Relaxed structures: amorphous Y50Zr30Ti20

A learned potential made each cell by melting and quenching, and DFT then relaxed it at 0 K.

A cell of the glass, with its volume free (20 Ti, 50 Y and 30 Zr atoms), relaxed in r2SCAN:
100
Lattice="13.9189 0 0 0 13.9189 0 0 0 13.9189" pbc="T T T"
Zr 0.919 13.024 0.003
Y 8.124 10.235 0.175
Y 1.989 9.978 0.495
Ti 10.266 7.467 0.745
Ti 7.472 7.14 0.892
Y 11.98 0.769 1.061
Zr 11.743 5.118 1.196
Y 8.435 0.131 1.287
Y 6.676 3.939 1.497
Y 4.29 1.268 1.689
Y 5.154 9.293 1.669
Zr 9.794 2.87 2.018
Ti 11.269 9.508 1.985
Ti 13.644 3.386 2.324
Ti 2.869 7.427 2.267
Ti 8.909 5.626 2.383
Ti 1.155 1.098 2.537
Y 13.708 7.671 2.485
Zr 2.693 12.574 2.487
Y 13.545 11.531 2.583
Y 5.958 12.273 2.65
Y 2.769 4.322 2.844
Y 10.235 12.018 3.135
Y 8.506 9.026 3.407
Y 5.78 6.503 3.458
Ti 3.057 9.882 3.773
Zr 6.85 1.47 3.916
Y 10.942 6.747 4.09
Zr 12.847 0.638 4.159
Zr 11.605 3.551 4.394
Ti 8.558 3.798 4.376
Zr 9.861 1.009 4.48
Ti 11.728 9.637 4.534
Zr 0.233 5.514 4.591
Y 3.37 1.298 4.739
Ti 0.564 2.819 4.838
Zr 0.555 9.369 4.953
Zr 2.98 7.127 5.107
Zr 4.383 12.046 5.455
Y 7.841 12.526 5.484
Y 5.465 3.93 5.568
Y 5.767 9.205 5.695
Y 1.241 12.65 5.671
Ti 2.424 4.328 6.073
Y 8.067 6.471 6.106
Y 11.756 12.076 6.391
Ti 2.808 9.847 6.469
Y 8.08 2.132 6.825
Y 9.425 9.554 6.9
Y 12.54 7.523 6.972
Y 11.841 1.383 7.162
Y 10.576 4.609 7.212
Y 5.093 0.684 7.368
Ti 4.888 6.513 7.416
Zr 13.827 4.187 7.455
Y 1.58 1.546 7.847
Zr 6.169 11.629 7.98
Y 1.819 6.866 8.115
Zr 3.148 12.25 8.328
Y 0.477 10.24 8.416
Zr 4.021 3.844 8.528
Zr 6.902 4.772 8.623
Y 9.025 13.329 8.569
Zr 6.891 7.735 8.932
Zr 4.312 9.285 8.902
Zr 13.814 13.138 9.234
Ti 12.646 5.502 9.464
Y 9.841 7.032 9.538
Y 11.208 11.04 9.824
Zr 13.025 2.393 9.869
Y 6.681 1.754 10.017
Zr 4.584 6.392 10.315
Y 8.029 10.227 10.316
Y 9.747 3.534 10.38
Ti 5.23 12.181 10.422
Zr 12.705 8.285 10.517
Y 1.446 4.4 10.569
Y 3.395 0.856 10.785
Y 11.107 0.338 11.135
Zr 2.378 11.882 11.305
Y 1.919 8.195 11.426
Zr 4.316 3.664 11.647
Zr 13.798 10.941 11.628
Ti 0.16 0.19 11.662
Zr 6.908 4.711 11.741
Y 8.092 13.044 11.991
Zr 7.768 7.407 12.054
Y 5.221 9.429 12.056
Zr 11.727 6.124 12.174
Ti 10.345 8.766 12.245
Y 12.53 3.068 12.795
Y 6.359 1.766 13.137
Ti 9.406 2.315 13.185
Y 4.655 12.598 13.439
Y 1.863 2.245 13.528
Y 11.286 11.63 13.492
Ti 9.173 5.188 13.605
Zr 12.869 8.609 13.593
Y 4.55 6.265 13.655
Y 0.976 5.71 13.892

A cell of the glass, with its volume free (20 Ti, 50 Y and 30 Zr atoms), relaxed in r2SCAN:
100
Lattice="13.9177 0 0 0 13.9177 0 0 0 13.9177" pbc="T T T"
Zr 12.532 3.4 0.051
Ti 4.081 9.934 0.103
Y 2.023 13.622 0.093
Ti 10.367 1.684 0.186
Zr 5.11 7.451 0.247
Y 9.62 12.825 0.166
Y 5.602 12.962 0.16
Ti 13.001 0.568 0.733
Y 2.791 5.101 0.818
Ti 13.776 8.276 0.838
Zr 7.619 1.383 1.381
Y 4.255 2.023 1.439
Y 8.367 7.21 1.499
Y 10.728 9.612 1.494
Zr 13.538 5.566 1.836
Y 1.287 10.897 1.823
Zr 0.831 2.718 2.036
Y 9.708 4.08 2.029
Ti 11.873 1.683 2.554
Zr 5.656 6.005 2.561
Y 2.781 7.923 2.665
Zr 5.819 8.963 2.72
Y 7.973 11.372 2.996
Y 4.206 11.715 3.053
Y 11.844 12.324 3.106
Zr 0.441 0.123 3.282
Y 11.178 6.879 3.298
Ti 6.13 0.151 3.359
Y 6.658 3.23 3.803
Zr 9.058 0.698 3.881
Y 3.485 4.356 4.117
Y 13.647 9.29 4.144
Zr 3.288 0.804 4.297
Zr 12.27 3.923 4.296
Ti 8.269 5.863 4.53
Ti 7.974 8.395 4.604
Y 0.53 5.995 4.838
Zr 0.903 2.517 5.13
Zr 1.647 12.139 5.129
Y 10.614 9.436 5.233
Ti 5.782 10.202 5.202
Zr 9.407 3.421 5.39
Ti 9.826 12.399 5.51
Ti 7.074 12.753 5.496
Y 5.367 7.11 5.625
Y 11.84 1.057 5.744
Y 2.814 9.263 5.899
Zr 5.876 1.21 6.338
Zr 4.228 12.611 6.368
Y 10.986 6.277 6.525
Y 12.767 11.633 6.685
Zr 3.329 2.907 6.848
Ti 1.838 0.473 6.932
Zr 8.858 0.846 6.923
Zr 8.065 10.404 6.996
Y 6.564 4.335 7.14
Y 2.623 6.051 7.417
Y 13.366 3.962 7.493
Y 13.748 8.23 7.688
Zr 5.245 9.652 8.034
Y 8.027 7.286 8.124
Y 2.047 11.693 8.435
Zr 6.561 12.745 8.354
Y 9.837 3.813 8.673
Y 10.746 9.254 8.684
Ti 3.957 0.679 8.813
Y 13.225 0.432 8.852
Y 9.903 12.375 8.873
Ti 1.72 2.359 9.17
Ti 5.173 6.743 9.174
Y 7.233 1.752 9.547
Zr 4.269 3.756 9.471
Zr 7.563 10.14 9.894
Y 2.508 8.586 10.057
Y 1.165 5.508 10.242
Y 13.226 11.448 10.337
Y 11.559 6.455 10.371
Zr 6.755 4.736 10.518
Y 12.755 3.167 10.772
Ti 1.871 13.809 10.785
Y 4.486 11.764 10.867
Y 10.461 0.773 11.157
Zr 7.4 12.969 11.304
Zr 5.36 8.527 11.465
Y 4.833 1.5 11.824
Zr 4.052 5.719 11.753
Y 8.279 7.113 11.851
Zr 13.483 8.663 11.935
Y 10.258 9.842 11.926
Ti 13.521 0.47 12.031
Y 9.584 4.062 12.251
Y 1.739 2.839 12.466
Zr 1.766 10.716 12.475
Ti 7.941 1.326 12.662
Ti 0.085 6.015 12.993
Ti 2.283 7.876 13.145
Y 7.297 10.03 13.609
Y 12.855 11.596 13.613
Zr 11.384 6.842 13.693
Y 6.503 4.223 13.787

A cell of the glass, with its volume free (20 Ti, 50 Y and 30 Zr atoms), relaxed in r2SCAN:
100
Lattice="13.9162 0 0 0 13.9162 0 0 0 13.9162" pbc="T T T"
Zr 6.011 10.506 0.196
Zr 3.413 3.987 0.333
Y 8.163 4.357 0.412
Y 0.561 2.466 0.481
Y 9.738 8.684 0.529
Ti 1.504 7.815 0.71
Y 9.973 11.973 0.784
Ti 1.787 13.137 0.959
Ti 3.641 1.163 1.185
Ti 3.96 8.708 1.44
Y 6.555 7.074 1.528
Ti 1.526 10.418 1.563
Y 6.566 13.535 1.62
Y 11.539 1.082 1.715
Zr 0.767 5.329 2.039
Zr 12.938 8.747 2.205
Zr 5.54 3.03 2.324
Y 11.152 4.474 2.26
Zr 3.991 11.654 2.571
Y 12.953 11.938 2.686
Zr 3.83 6.001 2.772
Y 7.578 9.982 3.02
Y 8.616 2.132 3.106
Zr 2.714 3.239 3.187
Y 0.877 0.63 3.588
Y 9.701 7.196 3.624
Zr 10.57 10.146 3.688
Y 1.685 8.264 3.778
Ti 4.181 0.72 3.869
Ti 12.824 6.495 3.944
Zr 9.469 12.941 4.046
Zr 4.764 8.631 4.054
Zr 13.358 3.628 4.349
Y 6.946 5.143 4.286
Y 6.175 12.326 4.803
Y 1.751 11.395 4.929
Y 11.538 1.236 5.118
Zr 1.515 5.384 5.089
Ti 12.976 9.098 5.126
Ti 4.657 3.271 5.266
Y 10.259 4.519 5.689
Zr 11.739 11.788 5.834
Zr 4.223 6.14 6.005
Y 7.064 1.456 6.055
Zr 1.964 2.409 6.058
Y 7.114 8.035 6.207
Zr 8.764 10.955 6.176
Zr 3.712 13.692 6.722
Y 10.543 8.464 6.795
Y 4.515 10.277 6.858
Y 0.43 13.553 7.016
Y 13.026 6.096 7.085
Y 1.797 8.18 7.093
Zr 9.756 13.562 7.206
Ti 13.746 10.553 7.514
Y 6.629 4.641 7.61
Y 13.083 2.693 7.736
Zr 4.47 2.455 7.949
Y 6.472 12.723 8.305
Y 9.806 2.652 8.458
Y 2.193 4.939 8.53
Ti 2.095 1.654 8.711
Ti 11.036 11.009 8.698
Ti 12.747 8.645 8.918
Zr 2.246 11.379 8.919
Y 9.218 6.276 9.04
Y 8.038 9.737 9.108
Y 4.724 7.417 9.19
Zr 12.103 13.563 9.153
Y 7.012 1.687 10.04
Zr 3.886 13.767 10.09
Ti 13.467 11.076 10.242
Zr 9.078 13.111 10.16
Y 12.071 5.286 10.339
Ti 0.878 13.642 10.326
Y 1.443 8.416 10.457
Y 4.907 10.523 10.738
Y 0.092 2.56 10.928
Y 3.5 3.247 11.036
Y 6.482 4.93 11.133
Y 10.804 8.807 11.117
Zr 11.098 1.356 11.191
Ti 9.295 3.667 11.264
Ti 11.132 11.994 11.491
Ti 2.115 12.027 11.764
Zr 6.28 13.02 12.041
Y 7.166 8.028 12.079
Zr 8.355 10.851 12.171
Y 1.115 5.498 12.328
Zr 9.753 6.083 12.268
Ti 2.53 0.695 12.609
Y 4.085 6.832 12.805
Zr 2.833 9.713 13.012
Y 13.298 13.438 13.026
Y 5.704 2.024 13.083
Y 8.864 1.018 13.247
Zr 11.349 3.529 13.169
Y 13.264 10.006 13.268
Ti 3.965 12.363 13.681
Y 12.37 6.555 13.906

A cell of the glass, with its volume free (20 Ti, 50 Y and 30 Zr atoms), relaxed in r2SCAN:
100
Lattice="13.8937 0 0 0 13.8937 0 0 0 13.8937" pbc="T T T"
Y 10.343 4.088 0.022
Ti 13.534 4.278 0.127
Zr 0.104 10.298 0.218
Y 6.31 6.172 0.623
Y 5.049 9.535 0.576
Ti 11.986 12.822 0.849
Y 7.411 2.447 0.898
Y 8.238 9.41 0.878
Y 3.106 0.829 1.14
Ti 10.541 1.284 1.316
Y 5.907 12.976 1.307
Zr 13.526 1.492 1.586
Zr 4.42 3.923 1.678
Y 10.665 7.11 1.8
Zr 2.265 9.17 1.851
Y 0.234 6.747 2.277
Zr 1.476 3.677 2.398
Ti 3.231 11.756 2.391
Zr 0.43 12.58 2.435
Ti 10.105 11.531 2.531
Zr 3.629 6.596 2.603
Y 11.934 4.022 2.731
Y 12.647 9.873 2.875
Zr 8.411 4.828 3.147
Ti 7.429 10.977 3.275
Y 8.508 0.195 3.38
Zr 7.243 7.782 3.469
Y 5.502 1.828 3.704
Zr 4.778 9.508 3.693
Ti 11.743 13.639 3.664
Ti 5.825 5.359 3.89
Zr 9.838 9.079 4.226
Y 2.368 0.659 4.254
Ti 13.54 2.032 4.591
Y 1.499 10.772 4.825
Y 10.305 2.435 4.886
Zr 10.6 5.977 5.004
Y 5.286 12.523 4.983
Y 3.331 4.216 5.133
Ti 9.113 11.785 5.126
Ti 12.55 7.994 5.18
Y 13.772 4.869 5.363
Y 2.002 7.425 5.447
Ti 6.952 9.888 5.723
Zr 11.89 11.052 5.697
Zr 7.1 3.389 5.828
Ti 5.085 7.437 5.769
Zr 7.769 6.349 6.04
Zr 13.7 13.637 5.987
Ti 10.814 13.645 6.401
Zr 4.14 9.95 6.737
Zr 4.75 1.719 6.85
Ti 1.616 2.182 6.753
Y 7.733 0.265 6.869
Y 10.038 8.407 7.259
Y 12.776 2.587 7.698
Y 9.704 4.183 7.667
Y 0.537 9.459 7.745
Zr 9.492 11.458 7.835
Y 2.536 12.924 7.772
Y 5.317 5.151 7.915
Ti 2.026 5.403 8.091
Zr 6.521 8.39 8.095
Y 12.695 6.292 8.168
Ti 3.517 7.784 8.331
Zr 6.471 11.352 8.336
Y 12.498 12.251 8.6
Y 10.379 1.26 9.424
Y 6.966 2.495 9.352
Y 3.286 2.622 9.414
Y 8.348 6.455 9.482
Zr 5.253 13.798 9.457
Ti 8.145 13.181 9.845
Y 0.416 0.762 10.077
Zr 1.219 7.48 10.09
Y 3.722 10.355 10.122
Y 11.891 9.015 10.257
Y 8.65 10.06 10.605
Y 0.593 4.348 10.785
Y 11.099 4.388 10.829
Y 3.824 5.781 10.809
Y 0.673 10.863 11.049
Y 5.984 8.088 11.417
Y 11.242 12.58 11.619
Y 3.296 13.741 11.82
Y 7.698 4.375 11.909
Zr 6.855 0.574 12.027
Y 5.996 11.672 11.963
Ti 9.427 1.69 12.379
Y 9.501 7.325 12.431
Y 4.695 2.89 12.53
Zr 12.285 1.67 12.714
Zr 2.509 8.476 12.668
Y 13.176 7.164 12.907
Zr 1.548 2.611 13.227
Zr 0.455 13.241 13.274
Ti 2.659 11.175 13.507
Zr 11.079 9.975 13.734
Zr 2.345 5.555 13.811
Y 8.871 12.639 13.848

A cell of the glass, with its volume free (20 Ti, 50 Y and 30 Zr atoms), relaxed in r2SCAN:
100
Lattice="13.9053 0 0 0 13.9053 0 0 0 13.9053" pbc="T T T"
Y 3.79 5.859 0.102
Zr 10.421 12.873 0.144
Ti 11.139 6.901 0.29
Y 1.753 11.188 0.333
Y 5.043 12.409 0.393
Y 0.374 6.255 0.51
Ti 7.712 13.883 0.522
Zr 0.855 2.987 0.835
Y 7.924 7.459 0.942
Y 11.743 1.621 1.389
Zr 3.905 2.549 1.421
Ti 6.896 2.809 1.44
Y 10.312 9.949 1.374
Ti 12.944 11.762 1.499
Y 9.468 4.541 1.649
Ti 13.191 9.044 1.599
Y 2.821 8.418 2.214
Y 5.934 9.73 2.452
Ti 5.976 0.582 2.687
Ti 8.683 1.141 2.709
Y 5.443 5.718 2.72
Y 0.918 0.2 2.776
Zr 2.301 5.099 2.843
Zr 7.836 12.184 2.947
Zr 10.963 7.261 3.026
Y 12.662 4.464 3.099
Y 3.736 12.302 3.451
Y 10.923 12.852 3.457
Zr 0.728 10.534 3.669
Zr 0.075 7.566 3.858
Zr 8.651 9.196 4.129
Ti 3.888 1.753 4.21
Zr 11.833 9.594 4.361
Y 6.733 3.043 4.489
Zr 9.872 3.038 4.483
Zr 12.32 1.422 4.814
Y 8.24 6.048 4.758
Y 1.3 2.794 4.867
Ti 2.372 7.313 5.088
Y 5.325 8.003 5.307
Ti 5.497 0.308 5.508
Zr 8.4 0.361 5.551
Y 6.492 11.225 5.749
Y 3.973 4.717 5.812
Y 13.606 12.455 5.965
Zr 2.554 13.777 5.963
Ti 12.057 3.613 6.223
Y 2.951 10.476 6.303
Y 10.289 11.418 6.292
Y 11.096 6.809 6.415
Y 0.441 5.533 6.483
Y 13.849 9.028 7.057
Ti 3.697 1.969 7.23
Ti 6.54 2.149 7.288
Y 9.202 3.783 7.487
Y 8.029 8.623 7.538
Y 10.829 0.837 7.673
Y 6.317 5.597 7.835
Zr 3.017 7.431 7.761
Y 0.273 1.515 7.972
Y 8.324 12.337 8.54
Y 5.206 13.464 8.519
Zr 2.048 12.679 8.597
Zr 2.297 4.223 8.75
Y 4.885 9.604 9.05
Y 12.681 4.51 9.198
Y 10.776 9.468 9.182
Zr 9.72 6.384 9.442
Y 12.745 12.219 9.448
Ti 0.995 6.906 9.483
Zr 5.165 3.177 9.667
Zr 1.462 10.051 9.711
Y 7.987 1.422 10.004
Zr 2.891 1.451 10.189
Ti 7.848 4.431 10.324
Ti 10.227 3.575 10.437
Y 3.924 6.075 10.649
Ti 7.555 10.21 10.682
Y 6.941 7.278 10.823
Y 11.234 0.819 11.162
Y 3.924 11.797 11.292
Ti 1.216 12.935 11.276
Zr 0.953 4.992 11.395
Y 12.437 7.22 11.382
Zr 9.81 11.707 11.354
Zr 0.301 1.998 11.489
Zr 7.087 12.805 11.704
Zr 9.604 8.503 12.133
Y 1.978 8.44 12.221
Ti 9.731 5.588 12.255
Y 5.439 1.433 12.583
Ti 2.897 3.286 12.573
Y 12.669 10.433 12.569
Zr 12.154 4.07 12.82
Y 6.487 4.601 12.939
Y 5.221 9.008 13.039
Y 9.098 2.411 13.052
Zr 13.242 13.528 13.206
Zr 2.203 0.632 13.551
Zr 7.899 10.796 13.653

A cell of the glass, with its volume free (20 Ti, 50 Y and 30 Zr atoms), relaxed in r2SCAN:
100
Lattice="13.9074 0 0 0 13.9074 0 0 0 13.9074" pbc="T T T"
Zr 7.11 0.54 0.099
Y 5.278 6.202 0.144
Y 13.249 3.241 0.441
Ti 1.788 8.347 0.4
Y 10.409 0.723 0.504
Y 2.446 12.34 0.92
Ti 13.536 13.358 0.942
Zr 11.048 5.597 1.007
Zr 13.883 10.408 1.239
Y 7.617 8.991 1.315
Zr 13.717 6.96 1.61
Y 4.324 9.571 1.642
Y 7.752 3.462 1.812
Ti 9.349 11.625 1.949
Zr 6.61 12.149 2.014
Y 4.774 0.546 2.137
Y 11.033 9.012 2.198
Ti 9.023 6.402 2.293
Zr 1.596 1.307 2.5
Zr 2.994 6.675 2.475
Y 3.824 3.731 2.578
Ti 11.574 12.468 2.564
Ti 12.776 0.987 3.021
Zr 6.279 6.371 3.198
Y 11.007 3.315 3.437
Y 0.467 4.213 3.399
Zr 1.592 8.942 3.383
Y 8.992 0.387 3.479
Ti 6.934 10.449 3.985
Y 0.834 12.435 3.951
Zr 4.283 11.643 4.209
Y 11.553 6.537 4.434
Zr 8.56 8.023 4.472
Zr 8.463 4.984 4.661
Zr 4.677 8.544 4.711
Y 12.806 9.799 4.997
Zr 3.325 0.483 5.114
Y 9.667 11.128 5.056
Y 6.027 2.944 5.274
Ti 4.312 5.628 5.276
Zr 0.697 1.599 5.43
Y 1.224 6.54 5.463
Ti 2.855 3.449 5.704
Y 6.731 13.334 5.778
Y 12.042 13.631 5.887
Y 9.576 1.966 6.386
Zr 6.577 6.809 6.41
Y 1.986 9.95 6.437
Y 12.707 4.03 6.58
Y 6.789 9.998 7.052
Zr 1.102 12.83 7.244
Y 10.342 8.341 7.388
Y 9.415 5.018 7.582
Y 4.21 12.169 7.556
Y 3.813 7.569 7.781
Zr 13.631 8.109 7.809
Y 4.121 1.566 7.94
Zr 12.43 10.915 7.867
Zr 5.098 4.6 8.235
Y 9.7 12.659 8.18
Y 1.706 4.961 8.351
Y 7.292 2.121 8.698
Y 1.043 1.834 8.797
Zr 12.89 13.476 9.104
Ti 12.755 5.906 9.261
Y 11.389 2.747 9.403
Y 7.395 6.751 9.632
Zr 0.791 10.545 9.659
Y 6.745 12.556 9.693
Y 4.494 9.897 10.007
Y 8.744 9.795 10.089
Zr 12.182 8.76 10.296
Zr 10.459 5.936 10.534
Ti 8.76 3.965 10.608
Y 2.409 13.085 10.586
Zr 3.283 3.56 10.78
Zr 4.528 6.446 10.846
Y 1.374 7.401 10.773
Zr 11.354 11.713 10.943
Y 9.338 0.627 11.12
Zr 0.117 3.888 11.124
Ti 6.079 4.199 11.2
Y 5.311 1.109 11.303
Y 12.974 0.732 11.949
Zr 6.465 8.684 12.257
Ti 13.836 11.707 12.368
Ti 10.762 3.66 12.494
Zr 12.718 6.121 12.47
Ti 1.863 10.383 12.533
Ti 3.761 8.519 12.559
Ti 7.799 2.762 12.665
Y 10.21 8.535 12.909
Y 8.393 11.657 12.895
Y 5.036 11.784 12.858
Y 8.292 5.828 13.031
Ti 13.232 8.939 13.027
Y 2.362 1.533 13.268
Y 2.141 5.221 13.499
Ti 5.257 2.998 13.653
Ti 11.548 11.464 13.819
